Relaxed crystal structures

GaAl3P4 (Pmn21), relaxed in r2SCAN:
{"group": "Pmn2_1", "cell": {"a": 7.725, "b": 6.685, "c": 6.352}, "sites": [["Ga", "2a", 0, 0.8334, 0], ["Al", "2a", 0, 0.1663, 0.4989], ["Al", "4b", 0.2498, 0.3333, -0.001], ["P", "2a", 0, 0.8328, 0.3739], ["P", "2a", 0, 0.1662, 0.8735], ["P", "4b", 0.2503, 0.3331, 0.3734]]}

In16N15 (I-43m), no spin, relaxed in r2SCAN:
{"group": "I-43m", "cell": {"a": 9.989}, "sites": [["In", "8c", 0.1225, 0.1225, 0.1225], ["In", "24g", 0.3748, 0.3748, 0.125], ["N", "6b", 0, 0.5, 0.5], ["N", "24g", 0.2486, 0.2486, 0.0003]]}

Al4AsP3 (Pmn21), relaxed in r2SCAN:
{"group": "Pmn2_1", "cell": {"a": 7.804, "b": 6.754, "c": 6.41}, "sites": [["Al", "2a", 0, 0.8356, -0.009], ["Al", "2a", 0, 0.1753, 0.503], ["Al", "4b", 0.2449, 0.3367, 0.0029], ["As", "2a", 0, 0.8342, 0.3744], ["P", "2a", 0, 0.1695, 0.8746], ["P", "4b", 0.2505, 0.3339, 0.3747]]}
